Relaxed structures from a DFT study of these cases, among others:
- the reaction La(NMe2)* + F* + HNMe2(g) → La(NMe2)2* + HF(g) at a top La atom (originally bonded to 9 F) on LaF3(0001)
- the reaction La(NMe2)2* + F* → La vacancy + LaF(NMe2)2(g) at a top La atom (originally bonded to 9 F) on LaF3(0001)
- the reaction La* + 3 F* → La vacancy + LaF3(g) at a top La atom (originally bonded to 9 F) on LaF3(0001)
- the reaction La* + 3 F* + 2 HNMe2(g) → La vacancy + LaF(NMe2)2(g) + 2 HF(g) at a top La atom (originally bonded to 9 F) on LaF3(0001)
- the etch reaction LaF3(s) + 2 HNMe2(g) → LaF(NMe2)2(g) + 2 HF(g) of bulk LaF3 (P-3c1)
- the reaction La(NMe2)* + F* + Ga(NMe2)3(g) → La(NMe2)2* + GaF(NMe2)2(g) at a top La atom (originally bonded to 9 F) on LaF3(0001)
- the reaction La* + 3 F* + 2 Ga(NMe2)3(g) → La vacancy + LaF(NMe2)2(g) + 2 GaF(NMe2)2(g) at a top La atom (originally bonded to 9 F) on LaF3(0001)
- a top La atom (originally bonded to 9 F) carrying 1 NMe2 (the surface has 1 F fewer) on LaF3(0001)

They can include metastable forms and reference structures, such as a clean host or a free molecule. Learned potentials proposed many of the starting structures, and made any amorphous part.

A slab (C4F79H12La27N2), relaxed in r2SCAN+rVV10 with the first 24 atoms held:
124
Lattice="12.3864 0 0 6.1932 10.727 0 0 0 30" pbc="T T F"
F 9.851 0.834 6.003
F 6.738 0.966 6.004
F 1.99 1.778 6.003
F 3.66 4.408 6.004
F 12.938 4.535 6
F 8.18 5.353 6.004
F 9.845 7.982 6
F 6.738 8.114 6.003
F 14.376 8.937 6
F 10.323 3.577 6.57
F 16.513 7.152 6.57
F 10.322 10.725 6.57
F 0 0 7.025
F 6.193 3.575 7.03
F 12.386 7.151 7.018
La 8.314 2.275 7.205
La 4.007 2.389 7.205
La 12.455 2.486 7.204
La 14.505 5.848 7.205
La 10.198 5.968 7.205
La 6.259 6.062 7.205
La 8.312 9.424 7.204
La 16.392 9.543 7.204
La 12.455 9.638 7.205
F 8.26 0.008 7.998
F 2.073 3.57 8.008
F 8.249 7.146 8.003
F 2.265 0.9 8.429
F 5.837 1.18 8.433
F 10.467 1.531 8.437
F 8.463 4.459 8.421
F 12.03 4.749 8.398
F 4.286 5.08 8.399
F 14.637 8.056 8.369
F 5.832 8.313 8.414
F 10.489 8.632 8.41
F 8.125 2.15 9.647
F 12.659 2.442 9.603
F 14.35 5.713 9.576
F 6.463 5.953 9.619
F 10.129 6.149 9.608
F 8.154 9.252 9.594
F 12.681 9.604 9.596
F 16.313 9.768 9.593
F 3.994 2.602 9.661
F 16.514 7.18 10.371
F 10.317 10.696 10.392
F 10.329 3.567 10.531
F 12.391 7.169 10.589
F 6.2 10.712 10.658
La 4.082 4.818 10.818
La 12.398 4.758 10.805
La 6.203 8.303 10.82
La 10.274 8.329 10.829
La 14.474 8.374 10.752
La 2.097 1.222 10.85
La 6.171 1.151 10.899
La 10.27 1.187 10.867
F 6.152 3.575 10.877
La 8.279 4.765 10.862
F 2.07 3.56 11.195
F 8.241 7.164 11.244
F 8.242 0.009 11.284
F 14.56 6.218 12.01
F 16.731 9.368 12.044
F 12.145 2.196 12.079
F 10.554 5.847 12.072
F 5.849 6.019 12.093
F 12.078 9.49 12.058
F 8.385 9.812 12.058
F 4.236 1.888 12.21
F 8.314 2.635 12.151
F 12.885 4.445 13.124
F 14.452 8.794 13.103
F 3.722 4.358 13.153
F 8.179 5.412 13.177
F 10.037 8.217 13.317
F 6.46 8.381 13.316
F 10.113 0.937 13.357
F 6.532 0.987 13.429
F 1.913 1.323 13.452
F 10.269 3.685 13.735
F 12.485 6.995 13.755
F 16.455 7.073 13.755
F 6.206 3.694 14.067
La 14.504 5.767 14.397
La 12.519 9.295 14.4
La 16.443 9.374 14.43
F 10.506 10.647 14.382
La 12.196 2.497 14.452
La 10.239 6.023 14.491
La 6.202 6.087 14.483
La 8.269 9.709 14.453
La 4.175 2.353 14.645
La 8.247 2.378 14.594
F 12.273 0.008 14.754
F 2.045 3.463 15.118
F 8.225 7.365 15.17
F 14.49 10.633 15.169
F 12.063 4.798 15.511
F 14.472 7.925 15.488
F 8.456 4.629 15.564
F 4.268 5.047 15.553
F 11.097 7.986 15.743
F 10.327 1.994 15.796
F 5.478 8.052 15.754
N 6.142 2.018 16.249
N 2.543 0.723 16.296
H 11.925 10.676 16.53
H 9.965 9.726 16.587
H 13.625 2.342 16.742
H 6.287 4.093 16.659
H 0.551 0.731 17.12
C 6.132 0.816 17.07
C 1.477 1.333 17.087
C 9.157 10.289 17.065
C 6.296 3.136 17.18
H 8.325 9.565 17.248
H 7.125 0.535 17.456
H 7.241 3.094 17.749
H 5.467 0.916 17.941
H 5.486 3.171 17.928
H 1.778 1.471 18.137
H 9.521 10.54 18.071

A slab (C4F79H12La27N2), relaxed in r2SCAN+rVV10 with the first 24 atoms held:
124
Lattice="12.3864 0 0 6.1932 10.727 0 0 0 30" pbc="T T F"
F 9.851 0.834 6.003
F 6.738 0.966 6.004
F 1.99 1.778 6.003
F 3.66 4.408 6.004
F 12.938 4.535 6
F 8.18 5.353 6.004
F 9.845 7.982 6
F 6.738 8.114 6.003
F 14.376 8.937 6
F 10.323 3.577 6.57
F 16.513 7.152 6.57
F 10.322 10.725 6.57
F 0 0 7.025
F 6.193 3.575 7.03
F 12.386 7.151 7.018
La 8.314 2.275 7.205
La 4.007 2.389 7.205
La 12.455 2.486 7.204
La 14.505 5.848 7.205
La 10.198 5.968 7.205
La 6.259 6.062 7.205
La 8.312 9.424 7.204
La 16.392 9.543 7.204
La 12.455 9.638 7.205
F 2.068 3.579 8.035
F 8.253 7.151 8.042
F 14.455 10.725 8.037
F 2.296 0.948 8.42
F 5.848 1.131 8.409
F 10.442 1.543 8.417
F 8.501 4.499 8.402
F 12.044 4.688 8.413
F 4.236 5.08 8.388
F 14.674 8.084 8.395
F 5.843 8.277 8.359
F 10.435 8.661 8.402
F 8.068 2.214 9.6
F 12.63 2.294 9.639
F 14.241 5.801 9.617
F 6.409 5.85 9.578
F 10.308 6.202 9.597
F 8.022 9.415 9.59
F 12.629 9.45 9.608
F 16.513 9.806 9.597
F 4.083 2.616 9.664
F 16.501 7.163 10.251
F 10.315 10.709 10.279
F 10.336 3.587 10.399
La 6.138 8.331 10.747
La 6.152 1.168 10.836
La 4.138 4.827 10.812
La 8.287 4.773 10.815
La 14.484 8.327 10.811
La 10.313 8.367 10.828
La 2.119 1.182 10.891
La 10.34 1.231 10.854
La 12.37 4.742 10.859
F 6.193 3.555 10.98
F 8.227 7.185 11.028
F 12.391 7.176 11.027
F 0.013 0.014 11.091
F 2.107 3.583 11.19
F 14.442 10.712 11.186
F 5.937 6.21 12.024
F 16.418 9.203 12.037
F 8.597 2.425 12.056
F 12.214 2.606 12.145
F 10.165 5.751 12.083
F 14.823 6.125 12.09
F 8.63 9.654 12.078
F 12.059 9.791 12.073
F 4.101 1.81 12.208
F 4.532 4.304 13.129
F 7.685 4.481 13.115
F 12.494 5.489 13.146
F 6.262 8.824 13.085
F 10.48 0.892 13.316
F 10.528 8.179 13.324
F 14.16 8.435 13.287
F 1.742 1.071 13.429
F 6.448 1.309 13.397
F 10.401 3.694 13.788
F 8.142 6.968 13.844
F 4.174 7.073 13.808
F 14.42 3.726 14.099
La 8.451 2.503 14.44
La 6.103 5.762 14.409
La 8.157 9.286 14.4
La 16.602 9.381 14.427
La 12.391 9.737 14.445
F 10.145 10.657 14.395
La 10.404 6.028 14.509
La 14.421 6.111 14.494
La 4.055 2.358 14.645
La 12.402 2.386 14.604
F 8.381 0.012 14.806
F 6.197 3.447 15.096
F 6.177 10.65 15.138
F 12.406 7.399 15.162
F 8.591 4.753 15.518
F 3.98 5.026 15.547
F 6.137 7.953 15.481
F 12.227 4.674 15.551
F 15.132 8.083 15.744
F 10.331 1.955 15.779
F 9.556 7.995 15.779
N 5.716 0.761 16.283
N 2.102 2.035 16.266
H 8.714 10.693 16.528
H 10.695 9.749 16.57
H 7.012 2.384 16.736
H 14.339 4.106 16.688
C 11.497 10.32 17.049
C 2.119 0.827 17.076
H 7.697 0.776 17.131
C 6.771 1.378 17.084
C 1.949 3.147 17.204
H 12.337 9.605 17.231
H 1.129 0.539 17.464
H 13.394 3.098 17.777
H 2.787 0.923 17.947
H 2.762 3.179 17.948
H 6.456 1.52 18.13
H 11.13 10.566 18.054

A slab (C4F79H12La27N2), relaxed in r2SCAN+rVV10 with the first 24 atoms held:
124
Lattice="12.3864 0 0 6.1932 10.727 0 0 0 30" pbc="T T F"
F 9.851 0.834 6.003
F 6.738 0.966 6.004
F 1.99 1.778 6.003
F 3.66 4.408 6.004
F 12.938 4.535 6
F 8.18 5.353 6.004
F 9.845 7.982 6
F 6.738 8.114 6.003
F 14.376 8.937 6
F 10.323 3.577 6.57
F 16.513 7.152 6.57
F 10.322 10.725 6.57
F 0 0 7.025
F 6.193 3.575 7.03
F 12.386 7.151 7.018
La 8.314 2.275 7.205
La 4.007 2.389 7.205
La 12.455 2.486 7.204
La 14.505 5.848 7.205
La 10.198 5.968 7.205
La 6.259 6.062 7.205
La 8.312 9.424 7.204
La 16.392 9.543 7.204
La 12.455 9.638 7.205
F 8.256 0.002 8.036
F 2.066 3.575 8.033
F 8.254 7.15 8.044
F 2.295 0.937 8.399
F 5.839 1.124 8.424
F 10.439 1.522 8.403
F 8.488 4.502 8.378
F 12.057 4.704 8.392
F 4.234 5.087 8.413
F 14.666 8.073 8.399
F 5.856 8.285 8.383
F 10.438 8.671 8.389
F 8.04 2.23 9.597
F 12.632 2.309 9.621
F 6.413 5.839 9.594
F 14.263 5.793 9.645
F 10.311 6.199 9.588
F 8.062 9.408 9.603
F 12.619 9.444 9.621
F 16.462 9.784 9.598
F 4.081 2.636 9.654
F 4.13 0.006 10.318
F 10.31 3.566 10.295
F 4.139 7.15 10.279
La 2.108 1.176 10.842
La 10.313 1.225 10.82
La 12.336 4.74 10.826
La 8.292 4.759 10.774
La 6.17 8.324 10.789
La 14.487 8.311 10.828
La 10.329 8.38 10.812
La 6.151 1.185 10.865
La 4.124 4.819 10.87
F 12.367 0.002 10.977
F 8.255 7.151 11.034
F 12.406 7.156 10.998
F 6.184 3.573 11.06
F 14.446 3.587 11.21
F 14.447 10.717 11.187
F 8.564 2.443 12.042
F 12.06 2.647 12.105
F 10.195 5.641 12.055
F 5.95 6.245 12.078
F 16.423 9.154 12.051
F 8.642 9.573 12.107
F 12.105 9.862 12.104
F 4.045 1.976 12.179
F 14.914 6.142 12.16
F 1.387 0.935 13.127
F 7.767 4.553 13.114
F 10.841 7.993 13.14
F 12.533 5.389 13.153
F 6.246 8.83 13.162
F 10.412 0.904 13.294
F 4.558 4.417 13.301
F 14.167 8.436 13.319
F 6.344 1.453 13.456
F 10.38 3.698 13.829
F 8.314 7.13 13.907
F 3.995 0.001 14.041
F 4.249 7.011 14.09
F 14.423 3.549 14.154
La 8.405 2.527 14.422
La 6.333 5.885 14.443
La 16.457 9.386 14.415
La 12.317 2.329 14.51
La 10.473 6.038 14.458
La 8.102 9.571 14.483
La 12.238 9.607 14.506
La 4.173 2.38 14.624
La 14.443 5.991 14.589
F 8.249 0.035 14.753
F 6.279 3.53 15.222
F 12.455 7.279 15.239
F 18.341 10.67 15.182
F 2.084 1.21 15.526
F 8.594 4.911 15.509
F 10.007 8.428 15.508
F 12.295 4.541 15.565
F 6.406 8.006 15.585
F 10.244 1.961 15.761
F 15.068 8.126 15.798
N 3.562 4.822 16.208
N 5.496 0.692 16.272
H 4.685 6.604 16.467
H 7.507 1.361 16.555
H 2.31 3.178 16.668
H 9.772 10.609 16.702
C 4.519 5.632 16.942
C 6.588 1.165 17.114
C 3.135 3.756 17.092
H 5.499 5.127 17.096
C 4.505 0.148 17.206
H 3.951 3.037 17.341
H 6.337 2.083 17.67
H 11.059 9.974 17.73
H 6.887 0.415 17.864
H 4.236 0.873 17.991
H 4.17 5.88 17.956
H 2.79 4.124 18.071

A slab (C4F79H12La27N2), relaxed in r2SCAN+rVV10 with the first 24 atoms held:
124
Lattice="12.3864 0 0 6.1932 10.727 0 0 0 30" pbc="T T F"
F 9.851 0.834 6.003
F 6.738 0.966 6.004
F 1.99 1.778 6.003
F 3.66 4.408 6.004
F 12.938 4.535 6
F 8.18 5.353 6.004
F 9.845 7.982 6
F 6.738 8.114 6.003
F 14.376 8.937 6
F 10.323 3.577 6.57
F 16.513 7.152 6.57
F 10.322 10.725 6.57
F 0 0 7.025
F 6.193 3.575 7.03
F 12.386 7.151 7.018
La 8.314 2.275 7.205
La 4.007 2.389 7.205
La 12.455 2.486 7.204
La 14.505 5.848 7.205
La 10.198 5.968 7.205
La 6.259 6.062 7.205
La 8.312 9.424 7.204
La 16.392 9.543 7.204
La 12.455 9.638 7.205
F 8.255 0.006 8.002
F 2.073 3.571 8.002
F 8.252 7.146 8.005
F 2.277 0.897 8.426
F 5.816 1.16 8.441
F 10.476 1.516 8.41
F 8.468 4.469 8.411
F 12.039 4.753 8.383
F 4.287 5.082 8.428
F 14.624 8.053 8.398
F 5.834 8.317 8.418
F 10.488 8.658 8.4
F 8.112 2.143 9.615
F 12.679 2.45 9.591
F 14.345 5.691 9.597
F 6.468 5.956 9.618
F 10.162 6.175 9.596
F 8.171 9.254 9.602
F 12.652 9.59 9.628
F 16.309 9.763 9.595
F 3.989 2.617 9.657
F 10.34 3.567 10.406
F 16.503 7.163 10.398
F 4.107 0.004 10.478
F 18.57 10.719 10.623
F 12.393 7.161 10.667
La 10.284 1.198 10.81
La 12.393 4.742 10.782
La 8.311 4.788 10.83
La 6.207 8.302 10.829
La 10.295 8.352 10.818
La 14.473 8.391 10.811
La 2.083 1.238 10.857
La 6.169 1.158 10.904
F 6.202 3.593 10.893
La 4.093 4.796 10.871
F 8.237 7.139 11.224
F 8.255 0.025 11.272
F 2.085 3.584 11.268
F 12.152 2.245 12.036
F 16.703 9.302 12.05
F 8.452 2.636 12.071
F 10.506 5.749 12.052
F 5.826 6.028 12.096
F 14.561 6.249 12.056
F 12.059 9.511 12.122
F 8.252 9.827 12.076
F 4.328 2.126 12.197
F 12.861 4.516 13.117
F 9.784 8.051 13.138
F 8.132 5.175 13.245
F 14.413 8.842 13.196
F 10.175 0.918 13.274
F 1.964 1.481 13.299
F 6.42 8.323 13.336
F 6.66 1.043 13.378
F 3.886 4.553 13.386
F 10.429 3.646 13.698
F 12.326 7.159 13.852
F 16.334 7.081 13.954
F 10.385 10.663 13.958
La 8.512 2.405 14.438
La 12.384 2.454 14.423
F 6.313 3.506 14.379
La 14.279 5.928 14.416
La 16.488 9.412 14.435
La 8.347 9.542 14.446
La 6.046 5.989 14.494
La 10.196 6.019 14.461
La 12.477 9.593 14.557
F 18.564 10.705 14.622
La 4.14 2.334 14.682
F 14.423 3.539 15.131
F 8.421 0.017 15.179
F 8.105 7.188 15.164
F 12.133 4.976 15.507
F 10.549 8.322 15.504
F 14.25 8.025 15.6
F 2.422 0.79 15.738
F 10.527 1.883 15.717
F 8.807 4.419 15.671
F 5.441 8.067 15.79
N 5.622 0.927 16.234
N 4.643 4.74 16.263
H 6.922 2.585 16.462
H 6.747 4.574 16.627
H 14.958 4.92 16.73
H 10.359 10.216 16.779
C 6.65 1.652 16.966
C 3.544 5.332 17.025
H 15.898 6.437 16.984
C 5.825 4.936 17.101
H 7.565 1.066 17.158
C 11.243 10.704 17.181
H 5.992 6.001 17.366
H 11.955 9.904 17.482
H 6.293 1.989 17.952
H 4.749 0.461 18.123
H 5.766 4.401 18.059
H 3.604 5.084 18.096

A molecule (C4FH12LaN2), relaxed in r2SCAN+rVV10:
20
C4FH12LaN2
La -0.393 0.94 0.835
F -0.288 1.836 2.769
N 1.324 1.318 -0.597
C 1.615 0.603 -1.816
C 2.319 2.327 -0.318
H 0.853 -0.162 -2.007
H 2.588 0.086 -1.781
H 1.639 1.264 -2.697
H 2.086 2.853 0.617
H 2.381 3.089 -1.112
H 3.33 1.904 -0.204
N -1.501 -1.032 0.66
C -1.521 -2.014 -0.397
C -2.297 -1.451 1.791
H -0.91 -1.684 -1.244
H -2.538 -2.197 -0.78
H -1.126 -2.99 -0.072
H -2.261 -0.699 2.591
H -3.358 -1.596 1.531
H -1.944 -2.398 2.229

A molecule (C4FH12LaN2), relaxed in r2SCAN+rVV10:
20
C4FH12LaN2
La 0.604 0.799 -0.918
F 2.43 1.491 -1.778
N -0.235 -1.195 -1.592
C 0.191 -2.064 -2.662
C -1.332 -1.76 -0.843
H 1.028 -1.617 -3.21
H -0.613 -2.257 -3.391
H 0.528 -3.047 -2.296
H -1.075 -2.72 -0.366
H -2.223 -1.941 -1.466
H -1.641 -1.08 -0.037
N 0.24 1.387 1.245
C 1.119 2.446 1.692
C -0.607 0.926 2.319
H 1.78 2.778 0.877
H 1.774 2.132 2.52
H 0.569 3.335 2.04
H -1.256 0.114 1.98
H -0.026 0.547 3.175
H -1.257 1.726 2.71
